Relaxed point defects in BeMgTe2 (Pna21)

Each is one defect in a periodic cell, named by the atoms that it adds and removes. Nearby atoms may have rearranged, and its site needn't be the most stable one. Unless it was free, the lattice is the bulk crystal's, which may come from another functional.

One Te vacancy (Be12Mg12Te23, charge +2), relaxed in r2SCAN:
47
Lattice="-7.3409 0 7.013 0 -8.6389 7.013 7.3409 8.6389 7.013" pbc="T T T"
Te 0.504 0.83 2.398
Be -0.584 -1.084 3.496
Mg 0.619 -3.291 5.955
Te -0.49 -0.816 5.966
Te 3.28 5.228 5.996
Te -0.762 -5.612 6.308
Te 2.926 1.272 6.336
Te -0.704 3.11 6.323
Mg -3.067 -1.05 6.938
Be 0.57 1.122 7.022
Be 4.242 3.223 7.055
Te -3.261 -5.207 9.457
Te 0.469 0.885 9.481
Te -3.243 3.365 9.477
Te 4.07 3.398 9.499
Te -2.977 -1.254 9.74
Te 4.432 -1.229 9.814
Te 0.742 5.576 9.758
Te 4.41 7.379 9.796
Te -6.622 -3.116 9.901
Mg -4.362 -7.594 10.482
Mg 6.618 3.149 10.512
Mg -0.608 3.262 10.532
Be 3.101 5.404 10.52
Be -4.192 -3.241 10.57
Mg -4.35 1.054 10.587
Mg 3.019 1.065 10.593
Mg -0.941 -5.903 10.652
Be 3.748 -3.303 10.7
Be -0.93 -0.583 10.678
Te -4.013 -3.39 13.008
Te -0.472 -0.878 12.981
Te 3.21 5.216 12.984
Te -0.411 7.712 12.981
Te -4.398 -7.341 13.274
Te 2.921 1.253 13.341
Te -0.739 3.077 13.318
Be -6.751 -7.556 13.966
Be -3.091 -5.408 14.02
Mg 0.679 -3.208 13.985
Mg 4.368 -1.029 14.035
Be 0.558 1.115 14.026
Be 4.206 3.236 14.001
Mg 0.65 5.371 14.046
Mg -3.032 -1.029 14.059
Te 0.435 0.885 16.468
Be -0.514 -1.098 17.534

One Te vacancy (Be12Mg12Te23, charge -2), relaxed in r2SCAN:
47
Lattice="-7.3409 0 7.013 0 -8.6389 7.013 7.3409 8.6389 7.013" pbc="T T T"
Be -0.018 -0.831 3.779
Te 3.217 5.302 6.004
Te -0.783 -5.392 6.055
Te -0.419 -0.925 6.192
Te 2.882 1.298 6.334
Te -0.794 3.021 6.296
Be 0.406 -7.322 6.963
Be 4.195 3.284 6.996
Mg -3.05 -0.99 7.088
Mg 0.682 -3.283 7.178
Be 0.52 1.157 7.154
Mg -0.414 -7.119 9.337
Te -2.955 -5.29 9.461
Te 4.107 3.481 9.469
Te 0.456 0.945 9.602
Te -3.458 3.244 9.591
Te -6.431 -2.94 9.777
Te 4.397 -1.294 9.761
Te 0.756 5.602 9.777
Te 4.653 7.532 9.847
Te 0.641 -3.163 9.931
Te -2.965 -1.184 9.877
Mg 6.746 3.41 10.336
Mg -4.261 -7.5 10.531
Be -4.049 -3.301 10.503
Be 3.009 -3.27 10.521
Mg 3.066 1.067 10.5
Mg -0.795 3.279 10.459
Be 3.171 5.507 10.523
Be -0.537 -1.107 10.553
Mg -5.068 0.736 10.587
Te -4.102 -3.451 13.008
Te -0.46 -0.878 13.037
Te 3.207 5.31 12.988
Te -4.503 -7.36 13.326
Te 2.941 1.313 13.289
Te -0.742 3.161 13.3
Mg 0.579 -3.328 13.969
Mg -3.069 -1.045 13.983
Be 0.562 1.15 14.012
Be 4.248 3.307 14.01
Mg 0.626 5.538 13.995
Be -3.113 -5.452 14.125
Mg 4.348 -0.987 14.075
Te 0.478 0.963 16.474
Be -0.571 -1.068 17.487
Te -0.481 -0.78 19.942

One Te vacancy (Be12Mg12Te23, charge -1, atomic moments summing to 0.3 μB), relaxed in r2SCAN:
47
Lattice="-7.3409 0 7.013 0 -8.6389 7.013 7.3409 8.6389 7.013" pbc="T T T"
Be -0.297 -0.861 3.667
Te 3.22 5.266 5.983
Te -0.432 -0.915 6.108
Te -0.771 -5.434 6.167
Te -0.761 3.002 6.182
Te -4.474 1.274 6.341
Te 2.892 1.275 6.269
Be 0.481 -7.333 7.023
Be 4.201 3.255 6.982
Mg 0.696 -3.245 7.126
Mg -3.041 -1.03 7.058
Be 0.535 1.141 7.087
Te -3.042 -5.294 9.473
Te 0.457 0.899 9.54
Te -3.361 3.275 9.538
Te 4.115 3.458 9.467
Mg -0.352 -6.519 9.786
Te -6.474 -2.927 9.789
Te 4.397 -1.287 9.778
Te -2.978 -1.194 9.845
Te 0.744 5.598 9.787
Te 4.598 7.505 9.845
Te 0.647 -3.235 9.885
Mg 6.736 3.389 10.405
Mg -4.305 -7.533 10.545
Be -4.095 -3.27 10.524
Be 3.037 -3.284 10.499
Be -0.558 -1.141 10.536
Mg -4.919 0.88 10.463
Mg 3.048 1.063 10.501
Mg -0.729 3.246 10.49
Be 3.158 5.472 10.515
Te -4.09 -3.441 13.003
Te -0.449 -0.904 13.016
Te 3.208 5.275 12.983
Te 2.93 1.287 13.293
Te -0.736 3.127 13.306
Mg 0.591 -3.338 13.964
Mg -3.046 -1.041 13.993
Be 0.557 1.122 14.017
Be 4.22 3.273 14.018
Mg 0.633 5.487 14.008
Be -3.074 -5.441 14.068
Mg 4.32 -1.025 14.062
Te 0.455 0.957 16.49
Be -0.571 -1.059 17.535
Te -0.463 -0.787 20.029

One Te vacancy (Be12Mg12Te23, charge -3, atomic moments summing to 0.4 μB), relaxed in r2SCAN:
47
Lattice="-7.3409 0 7.013 0 -8.6389 7.013 7.3409 8.6389 7.013" pbc="T T T"
Mg -0.354 1.231 2.37
Be 0.467 -0.645 3.883
Te 3.209 5.273 5.996
Te -0.784 -5.375 6.099
Te -0.339 -0.895 6.148
Te -0.768 3.013 6.264
Te 2.951 1.32 6.368
Be 0.413 -7.336 6.977
Mg -2.997 -0.999 6.973
Be 0.561 1.168 7.144
Be 4.21 3.29 7.055
Mg 0.701 -3.252 7.176
Te -2.992 -5.319 9.47
Te -3.428 3.253 9.545
Te 4.069 3.488 9.51
Te 0.46 0.968 9.598
Te -6.425 -2.842 9.801
Te 4.347 -1.283 9.761
Te -2.857 -1.229 9.783
Te 0.598 5.564 9.771
Te 4.305 7.398 9.814
Te 0.674 -3.172 9.929
Mg 6.72 3.524 10.382
Mg -4.326 -7.533 10.481
Be -4.055 -3.297 10.453
Be 3.022 -3.286 10.516
Be -0.493 -1.119 10.519
Mg 3.053 1.082 10.517
Mg -0.831 3.254 10.511
Be 2.97 5.464 10.5
Mg -4.806 0.785 10.575
Te -4.09 -3.441 12.98
Te -0.453 -0.867 13.025
Te 3.155 5.292 12.987
Te -4.498 -7.365 13.292
Te 2.919 1.314 13.303
Te -0.739 3.179 13.338
Mg 0.568 -3.33 13.959
Mg -3.063 -1.047 13.976
Be 0.542 1.158 14.047
Be 4.226 3.309 14.034
Mg 0.612 5.577 14.049
Be -3.093 -5.455 14.066
Mg 4.284 -1.011 14.102
Te 0.377 1.012 16.504
Be -0.636 -1.059 17.492
Te -0.527 -0.773 19.944

One Be vacancy (Be11Mg12Te24, charge -2), relaxed in r2SCAN:
47
Lattice="-7.3409 0 7.013 0 -8.6389 7.013 7.3409 8.6389 7.013" pbc="T T T"
Te 0.416 0.835 2.464
Be -0.526 -1.065 3.579
Te -0.433 -0.932 6.043
Te 3.266 5.248 5.961
Te -0.805 -5.547 6.306
Te 2.941 1.266 6.281
Te -0.674 3.088 6.278
Mg 0.598 -3.333 6.985
Mg -3.053 -0.976 6.966
Be 0.57 1.088 7.012
Be 4.236 3.238 7.014
Te -3.24 -5.215 9.465
Te 0.459 0.898 9.488
Te -3.225 3.394 9.468
Te 4.127 3.418 9.487
Te 4.386 -1.27 9.742
Te 0.738 5.534 9.75
Te -6.622 -3.083 9.796
Te 0.721 -3.113 9.804
Te -2.932 -1.246 9.785
Te 4.422 7.383 9.792
Mg -0.64 -5.509 10.473
Be 3.106 -3.253 10.498
Be -4.241 -3.24 10.501
Be -0.562 -1.122 10.506
Mg -4.423 1.046 10.475
Mg 3.04 1.06 10.526
Mg -0.663 3.244 10.518
Be 3.109 5.424 10.519
Mg -4.305 -7.571 10.581
Mg 6.703 3.244 10.608
Te -4.12 -3.43 12.971
Te -0.449 -0.917 12.982
Te 3.154 5.287 12.983
Te -4.374 -7.331 13.303
Te 2.929 1.276 13.305
Te -0.731 3.062 13.307
Be -3.056 -5.448 13.966
Mg 0.695 -3.254 13.986
Mg -3.045 -1.081 13.972
Mg 4.43 -1.024 13.997
Be 0.57 1.088 14.042
Be 4.235 3.329 13.978
Mg 0.565 5.461 13.994
Te 0.442 0.887 16.49
Be -0.587 -1.163 17.537
Te -0.443 -0.919 19.913

One Be vacancy (Be11Mg12Te24, charge -1, atomic moments summing to 0.6 μB), relaxed in r2SCAN:
47
Lattice="-7.3409 0 7.013 0 -8.6389 7.013 7.3409 8.6389 7.013" pbc="T T T"
Te 0.417 0.84 2.428
Be -0.532 -1.05 3.571
Te -0.463 -0.938 6.035
Te 3.26 5.247 5.962
Te -0.817 -5.54 6.237
Te 2.928 1.266 6.285
Te -0.684 3.079 6.29
Mg 0.647 -3.312 7.021
Mg -3.07 -0.983 7.007
Be 0.561 1.078 7.023
Be 4.231 3.24 7.003
Te -3.223 -5.229 9.481
Te 0.447 0.892 9.49
Te -3.23 3.399 9.474
Te 4.105 3.419 9.475
Te -6.61 -3.074 9.795
Te 0.719 -3.115 9.815
Te 4.388 -1.266 9.751
Te -2.94 -1.239 9.797
Te 0.737 5.545 9.775
Te 4.424 7.389 9.797
Mg -0.617 -5.508 10.5
Be -4.227 -3.232 10.503
Be 3.108 -3.249 10.503
Be -0.567 -1.121 10.512
Mg -4.425 1.06 10.49
Mg 3.026 1.055 10.509
Mg -0.665 3.241 10.517
Mg 6.7 3.24 10.494
Be 3.112 5.427 10.514
Mg -4.319 -7.572 10.555
Te -4.113 -3.418 12.969
Te -0.452 -0.92 12.982
Te 3.225 5.25 12.983
Te -4.383 -7.3 13.293
Te 2.925 1.232 13.297
Te -0.725 3.076 13.308
Be -3.064 -5.412 13.996
Mg 0.688 -3.251 14.002
Mg -3.04 -1.062 13.982
Mg 4.438 -1.059 13.998
Be 0.558 1.083 14.026
Be 4.189 3.222 14.033
Mg 0.597 5.452 14.004
Te 0.445 0.88 16.472
Be -0.596 -1.136 17.527
Te -0.401 -0.867 19.916

One interstitial Te atom (Be12Mg12Te25, charge -2), loosely relaxed in r2SCAN:
49
Lattice="-7.3409 0 7.013 0 -8.6389 7.013 7.3409 8.6389 7.013" pbc="T T T"
Te 0.451 0.596 2.308
Te 2.814 3.338 2.87
Be -0.537 -1.276 3.408
Te -0.447 2.823 5.662
Te -0.296 -1.068 5.895
Te -4.263 1.325 6.231
Te 3.103 5.277 6.21
Te -0.602 -5.576 6.315
Te 3.066 1.051 6.561
Mg -2.866 -0.966 6.916
Be 0.617 1.03 6.886
Mg 0.912 -3.314 7.076
Be 4.167 3.227 7.083
Te -2.999 -5.205 9.399
Te 0.237 1.161 9.384
Te -6.624 -3.219 9.601
Te 4.116 3.448 9.56
Te -3.03 -1.147 9.675
Te 0.615 -2.646 9.777
Te 4.452 7.418 9.789
Te 0.9 5.708 9.94
Mg -0.06 -5.386 10.033
Te 4.313 -1.13 10.076
Be -4.218 -3.23 10.21
Mg -0.834 3.511 10.408
Mg -4.217 -7.485 10.46
Be -0.733 -0.812 10.498
Mg 2.818 1.164 10.5
Mg 6.706 3.207 10.537
Be 3.198 5.498 10.598
Be 2.836 -3.106 10.805
Mg -4.561 0.851 10.831
Te -4.095 -3.417 12.586
Te -0.456 -0.801 12.963
Te 3.342 5.284 13.031
Te -0.834 3.133 13.207
Te 2.902 1.354 13.299
Be -2.755 -5.321 13.424
Mg 0.673 5.389 13.831
Be -6.637 -7.61 13.972
Mg 4.296 -0.992 14.015
Be 0.51 1.189 13.989
Be 4.319 3.254 14.006
Mg 0.418 -3.363 14.054
Mg -2.868 -1.444 14.273
Te -1.963 -4.029 15.236
Te 0.496 0.947 16.463
Be -0.553 -1.032 17.549
Te -0.443 -0.868 19.98

One interstitial Te atom (Be12Mg12Te25, charge -1, atomic moments summing to 0.6 μB), relaxed in r2SCAN:
49
Lattice="-7.3409 0 7.013 0 -8.6389 7.013 7.3409 8.6389 7.013" pbc="T T T"
Te 0.404 0.682 2.339
Be -0.534 -1.222 3.459
Te -0.413 2.921 5.694
Te -0.293 -1.033 5.931
Te 3.123 5.255 6.124
Te -4.279 1.263 6.223
Te -0.633 -5.564 6.33
Te 3.072 1.101 6.445
Mg -2.875 -1.024 6.928
Be 0.646 1.055 6.88
Be 4.194 3.23 7.035
Mg 0.893 -3.32 7.135
Te -3.105 -5.196 9.405
Te 0.356 1.084 9.39
Te 4.134 3.437 9.516
Te 2.711 -5.177 9.626
Te -6.611 -3.157 9.676
Te -3.048 -1.126 9.701
Te 0.517 -2.621 9.827
Te 0.923 5.746 9.843
Te 4.47 7.419 9.778
Mg -0.299 -5.322 9.992
Te 4.339 -1.187 9.983
Be -4.225 -3.198 10.307
Mg -4.248 -7.524 10.457
Be -0.776 -0.778 10.548
Mg 2.919 1.126 10.497
Mg -0.483 3.443 10.502
Be 3.228 5.483 10.545
Mg 6.707 3.247 10.552
Be 2.778 -3.052 10.744
Mg -4.522 0.967 10.708
Te -4.068 -3.457 12.692
Te -0.472 -0.822 13.015
Te 3.317 5.258 12.987
Te 2.914 1.304 13.295
Te -0.774 3.135 13.252
Be -2.759 -5.434 13.443
Mg 0.692 5.413 13.914
Be -6.671 -7.592 13.975
Mg 0.45 -3.325 14.048
Mg 4.313 -1.033 14.006
Be 0.532 1.169 14.026
Be 4.281 3.238 13.997
Mg -2.917 -1.387 14.21
Te -2.007 -4.369 15.424
Te 0.473 0.963 16.484
Be -0.55 -1.038 17.536
Te -0.437 -0.882 19.971

One interstitial Mg atom (Be12Mg13Te24, charge +2), relaxed in r2SCAN:
49
Lattice="-7.3409 0 7.013 0 -8.6389 7.013 7.3409 8.6389 7.013" pbc="T T T"
Te 0.377 0.924 2.472
Be -0.631 -1.058 3.519
Te -0.539 -0.857 6.031
Te 3.231 5.212 5.971
Te -0.758 -5.559 6.3
Te 2.937 1.248 6.287
Te -4.403 1.266 6.303
Te -0.725 3.124 6.269
Mg -3.218 -1.299 6.803
Mg 0.609 -3.245 7.021
Be 0.631 1.122 6.983
Be 4.217 3.225 7.01
Mg -1.984 1.115 8.099
Te -3.278 -5.187 9.476
Te 0.474 0.957 9.5
Te -3.227 3.386 9.456
Te 4.082 3.408 9.46
Te -2.929 -1.178 9.686
Te 0.73 -3.059 9.805
Te -6.668 -3.022 9.837
Te 4.41 -1.269 9.8
Te 0.712 5.608 9.783
Te 4.37 7.37 9.83
Mg -4.346 -7.572 10.462
Mg -0.704 -5.364 10.456
Be -4.325 -3.234 10.481
Be -0.542 -1.09 10.521
Mg 6.656 3.26 10.518
Be 3.065 5.377 10.484
Be 3.077 -3.169 10.567
Mg -4.441 1.064 10.552
Mg 3.133 1.07 10.586
Mg -0.622 3.344 10.597
Te -4.161 -3.343 12.934
Te 3.09 5.044 12.928
Te -0.478 -0.891 12.963
Te 2.915 1.195 13.345
Te -0.764 3.056 13.33
Be -3.16 -5.28 13.948
Mg 0.675 -3.176 14.031
Mg -3.013 -1.054 14.041
Mg 4.342 -1.092 14.046
Be 0.539 1.087 14.037
Be 4.209 3.168 14.033
Be -6.835 -7.532 14.052
Mg 0.563 5.387 14.063
Te 0.411 0.922 16.498
Be -0.562 -1.07 17.549
Te -0.437 -0.891 20.008

One interstitial Mg atom (Be12Mg13Te24, charge +1, atomic moments summing to 0.4 μB), relaxed in r2SCAN:
49
Lattice="-7.3409 0 7.013 0 -8.6389 7.013 7.3409 8.6389 7.013" pbc="T T T"
Te 0.392 0.923 2.46
Be -0.601 -1.074 3.508
Te -0.515 -0.878 5.993
Te 3.222 5.221 5.974
Te -0.78 -5.55 6.293
Te 2.935 1.252 6.277
Te -0.733 3.125 6.268
Mg -3.187 -1.204 6.865
Mg 0.613 -3.241 7.008
Be 0.61 1.115 6.99
Be 4.219 3.23 7.003
Mg -1.965 1.125 8.156
Te -3.263 -5.214 9.48
Te 0.518 0.951 9.514
Te -3.255 3.427 9.495
Te 4.104 3.424 9.46
Te -2.971 -1.252 9.733
Te -6.647 -3.046 9.822
Te 0.718 -3.043 9.796
Te 4.405 -1.253 9.794
Te 0.72 5.602 9.778
Te 4.379 7.378 9.827
Mg -4.36 -7.572 10.465
Mg -0.684 -5.363 10.466
Be -4.301 -3.269 10.521
Be -0.577 -1.084 10.508
Mg -4.401 1.048 10.523
Mg 6.674 3.26 10.517
Be 3.078 5.387 10.493
Be 3.073 -3.157 10.556
Mg 3.134 1.086 10.583
Mg -0.638 3.327 10.568
Te 3.126 5.104 12.943
Te -4.152 -3.384 12.965
Te -0.487 -0.888 12.96
Te -4.472 -7.363 13.267
Te 2.914 1.206 13.346
Te -0.759 3.066 13.314
Be -6.845 -7.526 14.026
Be -3.179 -5.351 13.998
Mg 0.659 -3.187 14.016
Mg -3.034 -1.065 14.028
Be 0.531 1.089 14.023
Be 4.196 3.191 14.036
Mg 4.329 -1.091 14.052
Mg 0.584 5.389 14.052
Te 0.404 0.913 16.483
Be -0.569 -1.081 17.539
Te -0.457 -0.898 20.003

Te in place of one Mg atom (Be12Mg11Te25, charge +2), relaxed in r2SCAN:
48
Lattice="-7.3409 0 7.013 0 -8.6389 7.013 7.3409 8.6389 7.013" pbc="T T T"
Te 0.439 0.878 2.434
Be -0.542 -1.103 3.503
Te 3.493 5.244 5.945
Te -0.465 -0.946 5.978
Te -0.87 2.837 6.239
Te -0.734 -5.557 6.306
Te -4.436 1.249 6.279
Te 2.895 1.28 6.259
Mg -3.049 -1.067 7
Be 0.596 0.983 7.035
Mg 0.666 -3.268 7.053
Be 4.228 3.168 7.052
Te -3.247 -5.202 9.464
Te 0.474 0.892 9.475
Te -3.254 3.416 9.467
Te 4.127 3.409 9.476
Te -6.6 -3.06 9.798
Te -2.922 -1.256 9.793
Te 4.402 -1.234 9.781
Te 4.431 7.407 9.804
Te 0.749 -3.068 9.885
Te 0.734 5.595 9.885
Mg -0.667 -5.419 10.408
Mg -4.305 -7.553 10.511
Be -4.232 -3.225 10.506
Be 3.14 -3.221 10.485
Be -0.566 -1.092 10.464
Mg -4.341 1.043 10.476
Mg 3.031 1.081 10.53
Mg -0.704 3.176 10.48
Mg 6.703 3.289 10.546
Be 3.212 5.414 10.493
Te 3.194 5.226 12.948
Te -0.413 7.707 12.931
Te -4.11 -3.405 12.973
Te -0.516 -0.695 12.952
Te 2.949 1.295 13.305
Te -0.773 3.054 13.262
Be -6.791 -7.539 14
Be -3.223 -5.407 14.034
Te 0.611 -3.292 13.957
Mg -3.12 -1.051 14.029
Be 4.239 3.266 14.015
Mg 0.643 5.37 14.046
Mg 4.402 -0.941 14.067
Be 0.642 1.163 14.089
Te 0.454 0.95 16.498
Be -0.612 -1 17.488

Te in place of one Mg atom (Be12Mg11Te25, charge +1, atomic moments summing to 0.6 μB), loosely relaxed in r2SCAN:
48
Lattice="-7.3409 0 7.013 0 -8.6389 7.013 7.3409 8.6389 7.013" pbc="T T T"
Te 0.462 0.889 2.445
Be -0.529 -1.101 3.502
Te 3.349 5.242 5.925
Te -0.439 -0.975 5.973
Te -0.865 2.775 6.178
Te -0.723 -5.556 6.291
Te -4.461 1.229 6.272
Te 2.925 1.275 6.262
Mg 0.707 -3.279 7.026
Mg -3.024 -1.058 6.991
Be 0.61 0.986 7
Be 4.211 3.234 7.018
Te 0.483 0.921 9.446
Te -3.223 3.406 9.448
Te -3.23 -5.214 9.464
Te 4.126 3.415 9.472
Te -6.584 -3.066 9.804
Te 0.762 -3.058 9.83
Te -2.916 -1.253 9.774
Te 4.428 -1.247 9.765
Te 4.445 7.402 9.798
Te 0.769 5.582 10.012
Mg -0.638 -5.394 10.404
Be -0.545 -1.075 10.426
Mg -4.302 -7.567 10.502
Be -4.212 -3.228 10.507
Be 3.15 -3.234 10.496
Mg -4.313 1.055 10.488
Mg 3.045 1.067 10.513
Mg -0.689 3.193 10.536
Mg 6.707 3.265 10.519
Be 3.228 5.412 10.528
Te -0.49 -0.642 12.87
Te -4.061 -3.422 12.968
Te 3.223 5.23 12.98
Te 2.955 1.296 13.297
Te -0.751 3.118 13.313
Be -6.807 -7.546 14.014
Be -3.184 -5.463 14.006
Mg -3.031 -1.043 13.996
Mg 4.312 -1.023 14.039
Be 4.253 3.256 14.018
Mg 0.655 5.419 14.044
Be 0.625 1.2 14.055
Te 0.145 -3.264 14.174
Te 0.462 0.921 16.485
Be -0.59 -1.029 17.543
Te -0.466 -0.903 19.997

Te in place of one Be atom (Be11Mg12Te25, charge +2), loosely relaxed in r2SCAN:
48
Lattice="-7.3409 0 7.013 0 -8.6389 7.013 7.3409 8.6389 7.013" pbc="T T T"
Te 0.46 0.925 2.823
Be -0.608 -1.192 3.55
Te 3.25 5.185 5.919
Te -0.424 -0.884 5.988
Te -0.961 -5.227 6.13
Te -3.904 1.237 6.176
Te 2.936 1.249 6.317
Te -0.638 3.123 6.292
Mg 0.75 -3.152 7.042
Be 0.585 1.118 7.026
Be 4.216 3.22 7.014
Mg -2.923 -1.214 7.097
Te -3.254 -5.219 9.447
Te 0.421 0.912 9.465
Te -3.214 3.421 9.469
Te 4.053 3.412 9.462
Te 4.374 -1.261 9.74
Te -6.581 -3.049 9.8
Te 0.753 -3.049 9.793
Te -2.91 -1.285 9.837
Te 0.731 5.553 9.762
Te 4.418 7.349 9.779
Mg 6.656 3.268 10.313
Mg -4.292 -7.605 10.393
Be -4.222 -3.247 10.532
Be 3.123 -3.237 10.489
Be -0.531 -1.085 10.521
Mg 2.99 1.046 10.486
Mg -0.64 3.247 10.522
Be 3.08 5.402 10.48
Mg -0.721 -5.241 10.554
Mg -4.151 1.074 10.579
Te 3.156 5.266 12.946
Te -0.708 7.435 12.86
Te -4.081 -3.447 12.975
Te -0.433 -0.911 12.978
Te 2.882 1.28 13.285
Te -0.765 3.02 13.312
Te -6.725 -7.509 13.984
Mg 0.712 -3.207 13.999
Mg -3.002 -1.071 13.98
Mg 4.112 -1.078 14.048
Be 0.533 1.072 14.033
Be 4.055 3.273 14.025
Be -2.958 -5.306 14.062
Mg 0.63 5.277 14.063
Te 0.438 0.877 16.518
Be -0.61 -1.152 17.392

Te in place of one Be atom (Be11Mg12Te25, charge +3, atomic moments summing to 0.6 μB), loosely relaxed in r2SCAN:
48
Lattice="-7.3409 0 7.013 0 -8.6389 7.013 7.3409 8.6389 7.013" pbc="T T T"
Te 0.473 0.92 2.792
Be -0.605 -1.208 3.504
Te -0.412 -0.858 5.945
Te 3.247 5.193 5.92
Te -1.016 -5.247 6.144
Te -3.902 1.238 6.205
Te 2.933 1.252 6.304
Te -0.665 3.091 6.284
Mg 0.738 -3.14 7.042
Be 0.586 1.112 7.032
Be 4.208 3.227 7
Mg -2.894 -1.236 7.11
Te 4.041 3.405 9.443
Te -3.256 -5.227 9.473
Te 0.419 0.906 9.461
Te -3.21 3.433 9.483
Te -6.571 -3.06 9.788
Te 0.76 -3.036 9.792
Te -2.902 -1.297 9.839
Te 4.38 -1.25 9.772
Te 0.731 5.557 9.782
Te 4.418 7.352 9.778
Mg 6.642 3.272 10.291
Mg -4.294 -7.61 10.388
Mg -0.715 -5.219 10.542
Be -4.22 -3.248 10.538
Be 3.124 -3.225 10.496
Be -0.533 -1.079 10.529
Mg 2.981 1.054 10.487
Mg -0.634 3.241 10.518
Be 3.094 5.393 10.457
Mg -4.11 1.07 10.573
Te 3.23 5.234 12.92
Te -0.678 7.482 12.874
Te -4.098 -3.444 12.977
Te -0.447 -0.905 12.984
Te 2.859 1.263 13.283
Te -0.763 3.03 13.301
Te -6.719 -7.488 13.984
Mg 0.692 -3.207 14.005
Mg -3.008 -1.074 14.001
Be 0.515 1.073 14.035
Be -2.986 -5.287 14.09
Mg 4.092 -1.073 14.059
Be 4.015 3.216 14.072
Mg 0.668 5.257 14.056
Te 0.441 0.889 16.523
Be -0.591 -1.133 17.385

Te in place of one Be atom (Be11Mg12Te25, charge +1, atomic moments summing to 0.6 μB), loosely relaxed in r2SCAN:
48
Lattice="-7.3409 0 7.013 0 -8.6389 7.013 7.3409 8.6389 7.013" pbc="T T T"
Te 0.403 0.862 2.903
Be -0.628 -1.255 3.596
Te 3.286 5.209 5.926
Te -1.068 -5.175 6.014
Te -0.408 -0.929 6.029
Te -3.859 1.188 6.096
Te 2.951 1.221 6.34
Te -0.583 3.155 6.348
Mg 0.704 -3.249 7.033
Be 0.589 1.102 7.031
Be 4.211 3.214 7.004
Mg -2.942 -1.249 7.077
Te -3.236 -5.234 9.424
Te -3.246 3.37 9.45
Te 0.414 0.891 9.478
Te 4.022 3.395 9.452
Te -6.588 -3.076 9.767
Te 0.738 -3.094 9.797
Te -2.936 -1.296 9.829
Te 4.385 -1.285 9.762
Te 0.701 5.553 9.783
Te 4.415 7.306 9.757
Mg -4.293 -7.629 10.345
Mg 6.647 3.248 10.256
Be -4.233 -3.28 10.514
Be 3.119 -3.267 10.489
Be -0.554 -1.117 10.51
Mg 2.987 1.022 10.491
Mg -0.674 3.234 10.511
Be 3.051 5.389 10.485
Mg -0.716 -5.303 10.606
Mg -4.225 1.043 10.599
Te 3.072 5.259 12.948
Te -4.098 -3.5 12.965
Te -0.458 -0.921 12.966
Te 2.875 1.245 13.283
Te -0.764 3.048 13.304
Be -2.922 -5.376 14.02
Mg 0.758 -3.169 14.022
Mg -3.021 -1.125 13.997
Mg 4.287 -1.057 13.994
Be 0.521 1.073 14.003
Be 4.015 3.278 13.99
Mg 0.531 5.405 14.009
Te -6.475 -6.943 14.229
Te 0.438 0.868 16.468
Be -0.6 -1.13 17.465
Te -0.534 -0.947 19.906

Mg in place of one Te atom (Be12Mg13Te23, charge +2), relaxed in r2SCAN:
48
Lattice="-7.3409 0 7.013 0 -8.6389 7.013 7.3409 8.6389 7.013" pbc="T T T"
Te 0.454 0.924 2.429
Be -0.561 -1.076 3.486
Te -0.456 -0.893 5.968
Te 3.281 5.224 5.964
Te -0.702 3.09 6.194
Te -0.777 -5.631 6.273
Te 2.933 1.256 6.31
Mg 0.602 -3.328 6.708
Mg -3.056 -1.043 6.92
Be 0.556 1.105 6.942
Be 4.243 3.209 7.03
Te -3.159 3.326 9.426
Te -3.208 -5.174 9.467
Te 0.456 0.84 9.453
Te 4.082 3.416 9.471
Te -3.024 -1.25 9.736
Te -6.625 -3.068 9.819
Mg 1.186 -2.341 9.782
Te 4.393 -1.232 9.776
Te 0.744 5.59 9.756
Te 4.425 7.39 9.791
Mg -0.626 -5.36 10.403
Mg -4.294 -7.558 10.48
Be -4.271 -3.244 10.535
Mg -4.376 1.067 10.547
Mg 6.661 3.246 10.495
Mg -0.587 3.283 10.549
Be 3.118 5.424 10.504
Be 3.702 -3.361 10.646
Mg 3.037 1.118 10.589
Be -0.984 -0.618 10.68
Te -4.087 -3.412 12.995
Te -0.431 -0.909 12.972
Te 3.225 5.222 12.957
Te -0.416 7.717 12.973
Te -4.406 -7.348 13.267
Te 2.926 1.262 13.338
Te -0.733 3.07 13.309
Be -6.756 -7.557 13.995
Be -3.071 -5.413 13.951
Mg 0.672 -3.283 14
Mg -3.025 -1.061 13.989
Mg 4.37 -1.028 14.033
Be 0.57 1.117 14.028
Be 4.207 3.254 14.016
Mg 0.67 5.381 14.036
Te 0.45 0.924 16.475
Be -0.479 -1.068 17.545

Mg in place of one Te atom (Be12Mg13Te23, charge +4), relaxed in r2SCAN:
48
Lattice="-7.3409 0 7.013 0 -8.6389 7.013 7.3409 8.6389 7.013" pbc="T T T"
Te 0.463 0.793 2.363
Be -0.588 -1.113 3.488
Mg 0.614 -3.398 5.94
Te 3.192 5.268 5.906
Te -0.477 -0.922 5.959
Te -0.789 -5.711 6.218
Te 2.905 1.267 6.279
Te -0.742 2.953 6.306
Mg -3.074 -1.098 6.878
Be 0.576 0.997 6.978
Be 4.251 3.157 6.986
Te -3.309 -5.259 9.375
Te -3.228 3.31 9.433
Te 4.152 3.593 9.365
Te 0.542 0.719 9.505
Te -3.028 -1.28 9.683
Te 4.319 -1.197 9.773
Te 0.698 5.52 9.757
Te 4.378 7.436 9.833
Te -6.632 -3.13 9.854
Mg 6.667 3.141 10.443
Mg -4.439 -7.578 10.48
Be -4.222 -3.282 10.49
Mg -4.405 1.021 10.519
Mg 3.153 1.398 10.469
Mg -0.614 3.173 10.484
Be 3.065 5.477 10.498
Mg -1.012 -5.978 10.61
Be 3.77 -3.364 10.611
Be -1.034 -0.636 10.66
Mg 1.982 -1.053 11.646
Te -4.013 -3.493 12.927
Te 3.188 5.163 12.93
Te -0.423 7.637 12.949
Te -0.54 -1.004 12.979
Te -0.765 3.023 13.25
Te -4.439 -7.401 13.255
Te 2.863 1.163 13.258
Be -6.779 -7.623 13.944
Be 4.253 3.251 13.947
Be -3.118 -5.495 13.982
Mg 0.573 -3.404 14.042
Mg -3.243 -1.109 13.986
Be 0.474 1.061 14.009
Mg 0.651 5.308 14.032
Mg 4.443 -1.044 14.12
Te 0.369 0.812 16.421
Be -0.541 -1.154 17.536
